Relaxed structures from a DFT study of CdTe (F-43m); in tension along [110]

They can include metastable forms, forms that only their symmetry keeps from distorting, and reference structures, such as a clean host or a free molecule. Many lattices were held, and may come from another functional.

The crystal (CdTe), relaxed in r2SCAN with its tensile strain held at 1% and its other strains free:
{"group": "Imm2", "cell": {"a": 4.633, "b": 4.68, "c": 6.51}, "sites": [["Cd", "2a", 0, 0, 0.999], ["Te", "2b", 0, 0.5, 0.751]]}

The crystal (CdTe), relaxed in r2SCAN with its tensile strain held at 2.5% and its other strains free:
{"group": "Imm2", "cell": {"a": 4.636, "b": 4.75, "c": 6.441}, "sites": [["Cd", "2a", 0, 0, 0.9975], ["Te", "2b", 0, 0.5, 0.7525]]}

The crystal (CdTe), relaxed in r2SCAN with its tensile strain held at 5% and its other strains free:
{"group": "Imm2", "cell": {"a": 4.636, "b": 4.866, "c": 6.323}, "sites": [["Cd", "2a", 0, 0, 0.9953], ["Te", "2b", 0, 0.5, 0.7547]]}

The crystal (CdTe), relaxed in r2SCAN with its tensile strain held at 7.5% and its other strains free:
{"group": "Imm2", "cell": {"a": 4.645, "b": 4.982, "c": 6.192}, "sites": [["Cd", "2a", 0, 0, 0.9931], ["Te", "2b", 0, 0.5, 0.7569]]}

The crystal (CdTe), relaxed in r2SCAN with its tensile strain held at 10% and its other strains free:
{"group": "Imm2", "cell": {"a": 4.653, "b": 5.097, "c": 6.058}, "sites": [["Cd", "2a", 0, 0, 0.991], ["Te", "2b", 0, 0.5, 0.759]]}

The crystal (CdTe), relaxed in r2SCAN with its tensile strain held at 12.5% and its other strains free:
{"group": "Imm2", "cell": {"a": 4.666, "b": 5.213, "c": 5.913}, "sites": [["Cd", "2a", 0, 0, 0.9889], ["Te", "2b", 0, 0.5, 0.7611]]}

The crystal (CdTe), relaxed in r2SCAN with its tensile strain held at 15% and its other strains free:
{"group": "Imm2", "cell": {"a": 4.679, "b": 5.329, "c": 5.759}, "sites": [["Cd", "2a", 0, 0, 0.9868], ["Te", "2b", 0, 0.5, 0.7632]]}

The crystal (CdTe), relaxed in r2SCAN with its tensile strain held at 17.5% and its other strains free:
{"group": "Imm2", "cell": {"a": 4.692, "b": 5.445, "c": 5.599}, "sites": [["Cd", "2a", 0, 0, 0.9844], ["Te", "2b", 0, 0.5, 0.7656]]}

The crystal (CdTe), relaxed in r2SCAN with its tensile strain held at 20% and its other strains free:
{"group": "Imm2", "cell": {"a": 4.704, "b": 5.561, "c": 5.427}, "sites": [["Cd", "2a", 0, 0, 0.9816], ["Te", "2b", 0, 0.5, 0.7684]]}

The crystal (CdTe), relaxed in r2SCAN with its tensile strain held at 27.5% and its other strains free:
{"group": "Imm2", "cell": {"a": 4.681, "b": 5.908, "c": 4.859}, "sites": [["Cd", "2a", 0, 0, 0.964], ["Te", "2b", 0, 0.5, 0.786]]}

The crystal (CdTe), relaxed in r2SCAN with its tensile strain held at 26.25% and its other strains free:
{"group": "Imm2", "cell": {"a": 4.692, "b": 5.851, "c": 4.964}, "sites": [["Cd", "2a", 0, 0, 0.9682], ["Te", "2b", 0, 0.5, 0.7818]]}

The crystal (CdTe), relaxed in r2SCAN with its tensile strain held at 25% and its other strains free:
{"group": "Imm2", "cell": {"a": 4.701, "b": 5.793, "c": 5.062}, "sites": [["Cd", "2a", 0, 0, 0.972], ["Te", "2b", 0, 0.5, 0.778]]}

The crystal (CdTe), relaxed in r2SCAN with its tensile strain held at 22.5% and its other strains free:
{"group": "Imm2", "cell": {"a": 4.706, "b": 5.677, "c": 5.247}, "sites": [["Cd", "2a", 0, 0, 0.9774], ["Te", "2b", 0, 0.5, 0.7726]]}

The crystal (CdTe), relaxed in r2SCAN with its tensile strain held at 23.78% and its other strains free:
{"group": "Imm2", "cell": {"a": 4.705, "b": 5.736, "c": 5.154}, "sites": [["Cd", "2a", 0, 0, 0.9749], ["Te", "2b", 0, 0.5, 0.7751]]}

The crystal (CdTe), relaxed in PBEsol with its tensile strain held at 1% and its other strains free:
{"group": "Imm2", "cell": {"a": 4.587, "b": 4.634, "c": 6.446}, "sites": [["Cd", "2a", 0, 0, 0.999], ["Te", "2b", 0, 0.5, 0.751]]}

The crystal (CdTe), relaxed in PBEsol with its tensile strain held at 2.5% and its other strains free:
{"group": "Imm2", "cell": {"a": 4.589, "b": 4.703, "c": 6.378}, "sites": [["Cd", "2a", 0, 0, 0.9975], ["Te", "2b", 0, 0.5, 0.7525]]}

The crystal (CdTe), relaxed in PBEsol with its tensile strain held at 5% and its other strains free:
{"group": "Imm2", "cell": {"a": 4.593, "b": 4.818, "c": 6.258}, "sites": [["Cd", "2a", 0, 0, 0.9951], ["Te", "2b", 0, 0.5, 0.7549]]}

The crystal (CdTe), relaxed in PBEsol with its tensile strain held at 7.5% and its other strains free:
{"group": "Imm2", "cell": {"a": 4.6, "b": 4.932, "c": 6.132}, "sites": [["Cd", "2a", 0, 0, 0.9929], ["Te", "2b", 0, 0.5, 0.7571]]}

The crystal (CdTe), relaxed in PBEsol with its tensile strain held at 10% and its other strains free:
{"group": "Imm2", "cell": {"a": 4.605, "b": 5.047, "c": 6.0}, "sites": [["Cd", "2a", 0, 0, 0.9907], ["Te", "2b", 0, 0.5, 0.7593]]}

The crystal (CdTe), relaxed in PBEsol with its tensile strain held at 12.5% and its other strains free:
{"group": "Imm2", "cell": {"a": 4.617, "b": 5.162, "c": 5.857}, "sites": [["Cd", "2a", 0, 0, 0.9885], ["Te", "2b", 0, 0.5, 0.7615]]}

The crystal (CdTe), relaxed in PBEsol with its tensile strain held at 15% and its other strains free:
{"group": "Imm2", "cell": {"a": 4.631, "b": 5.277, "c": 5.701}, "sites": [["Cd", "2a", 0, 0, 0.9862], ["Te", "2b", 0, 0.5, 0.7638]]}

The crystal (CdTe), relaxed in PBEsol with its tensile strain held at 17.5% and its other strains free:
{"group": "Imm2", "cell": {"a": 4.645, "b": 5.391, "c": 5.534}, "sites": [["Cd", "2a", 0, 0, 0.9836], ["Te", "2b", 0, 0.5, 0.7664]]}

The crystal (CdTe), relaxed in PBEsol with its tensile strain held at 25% and its other strains free:
{"group": "Imm2", "cell": {"a": 4.653, "b": 5.735, "c": 4.88}, "sites": [["Cd", "2a", 0, 0, 0.966], ["Te", "2b", 0, 0.5, 0.784]]}

The crystal (CdTe), relaxed in PBEsol with its tensile strain held at 20% and its other strains free:
{"group": "Imm2", "cell": {"a": 4.658, "b": 5.506, "c": 5.34}, "sites": [["Cd", "2a", 0, 0, 0.9798], ["Te", "2b", 0, 0.5, 0.7702]]}

The crystal (CdTe), relaxed in PBEsol with its tensile strain held at 23.75% and its other strains free:
{"group": "Imm2", "cell": {"a": 4.661, "b": 5.678, "c": 5.016}, "sites": [["Cd", "2a", 0, 0, 0.9712], ["Te", "2b", 0, 0.5, 0.7788]]}

The crystal (CdTe), relaxed in PBEsol with its tensile strain held at 21.39% and its other strains free:
{"group": "Imm2", "cell": {"a": 4.661, "b": 5.57, "c": 5.222}, "sites": [["Cd", "2a", 0, 0, 0.977], ["Te", "2b", 0, 0.5, 0.773]]}

The crystal (CdTe), relaxed in PBEsol with its tensile strain held at 22.5% and its other strains free:
{"group": "Imm2", "cell": {"a": 4.664, "b": 5.621, "c": 5.125}, "sites": [["Cd", "2a", 0, 0, 0.9747], ["Te", "2b", 0, 0.5, 0.7753]]}

The crystal (CdTe), relaxed in RPBE with its tensile strain held at 1% and its other strains free:
{"group": "Imm2", "cell": {"a": 4.747, "b": 4.797, "c": 6.676}, "sites": [["Cd", "2a", 0, 0, 0.9992], ["Te", "2b", 0, 0.5, 0.7508]]}

The crystal (CdTe), relaxed in RPBE with its tensile strain held at 2.5% and its other strains free:
{"group": "Imm2", "cell": {"a": 4.749, "b": 4.868, "c": 6.613}, "sites": [["Cd", "2a", 0, 0, 0.9979], ["Te", "2b", 0, 0.5, 0.7521]]}

The crystal (CdTe), relaxed in RPBE with its tensile strain held at 5% and its other strains free:
{"group": "Imm2", "cell": {"a": 4.751, "b": 4.987, "c": 6.51}, "sites": [["Cd", "2a", 0, 0, 0.9961], ["Te", "2b", 0, 0.5, 0.7539]]}

The crystal (CdTe), relaxed in RPBE with its tensile strain held at 7.5% and its other strains free:
{"group": "Imm2", "cell": {"a": 4.752, "b": 5.106, "c": 6.401}, "sites": [["Cd", "2a", 0, 0, 0.9945], ["Te", "2b", 0, 0.5, 0.7555]]}

The crystal (CdTe), relaxed in RPBE with its tensile strain held at 10% and its other strains free:
{"group": "Imm2", "cell": {"a": 4.757, "b": 5.224, "c": 6.294}, "sites": [["Cd", "2a", 0, 0, 0.9931], ["Te", "2b", 0, 0.5, 0.7569]]}

The crystal (CdTe), relaxed in RPBE with its tensile strain held at 12.5% and its other strains free:
{"group": "Imm2", "cell": {"a": 4.758, "b": 5.343, "c": 6.185}, "sites": [["Cd", "2a", 0, 0, 0.9918], ["Te", "2b", 0, 0.5, 0.7582]]}

The crystal (CdTe), relaxed in RPBE with its tensile strain held at 15% and its other strains free:
{"group": "Imm2", "cell": {"a": 4.766, "b": 5.462, "c": 6.074}, "sites": [["Cd", "2a", 0, 0, 0.9906], ["Te", "2b", 0, 0.5, 0.7594]]}

The crystal (CdTe), relaxed in RPBE with its tensile strain held at 17.5% and its other strains free:
{"group": "Imm2", "cell": {"a": 4.768, "b": 5.581, "c": 5.962}, "sites": [["Cd", "2a", 0, 0, 0.9894], ["Te", "2b", 0, 0.5, 0.7606]]}

The crystal (CdTe), relaxed in RPBE with its tensile strain held at 20% and its other strains free:
{"group": "Imm2", "cell": {"a": 4.777, "b": 5.699, "c": 5.85}, "sites": [["Cd", "2a", 0, 0, 0.9883], ["Te", "2b", 0, 0.5, 0.7617]]}

The crystal (CdTe), relaxed in RPBE with its tensile strain held at 22.5% and its other strains free:
{"group": "Imm2", "cell": {"a": 4.78, "b": 5.818, "c": 5.74}, "sites": [["Cd", "2a", 0, 0, 0.9871], ["Te", "2b", 0, 0.5, 0.7629]]}

The crystal (CdTe), relaxed in RPBE with its tensile strain held at 25% and its other strains free:
{"group": "Imm2", "cell": {"a": 4.785, "b": 5.937, "c": 5.629}, "sites": [["Cd", "2a", 0, 0, 0.986], ["Te", "2b", 0, 0.5, 0.764]]}

The crystal (CdTe), relaxed in RPBE with its tensile strain held at 30% and its other strains free:
{"group": "Imm2", "cell": {"a": 4.785, "b": 6.174, "c": 5.422}, "sites": [["Cd", "2a", 0, 0, 0.9835], ["Te", "2b", 0, 0.5, 0.7665]]}

The crystal (CdTe), relaxed in RPBE with its tensile strain held at 32.5% and its other strains free:
{"group": "Imm2", "cell": {"a": 4.782, "b": 6.293, "c": 5.325}, "sites": [["Cd", "2a", 0, 0, 0.9821], ["Te", "2b", 0, 0.5, 0.7679]]}

The crystal (CdTe), relaxed in RPBE with its tensile strain held at 35% and its other strains free:
{"group": "Imm2", "cell": {"a": 4.779, "b": 6.412, "c": 5.233}, "sites": [["Cd", "2a", 0, 0, 0.9807], ["Te", "2b", 0, 0.5, 0.7693]]}

The crystal (CdTe), relaxed in RPBE with its tensile strain held at 27.5% and its other strains free:
{"group": "Imm2", "cell": {"a": 4.785, "b": 6.056, "c": 5.53}, "sites": [["Cd", "2a", 0, 0, 0.985], ["Te", "2b", 0, 0.5, 0.765]]}
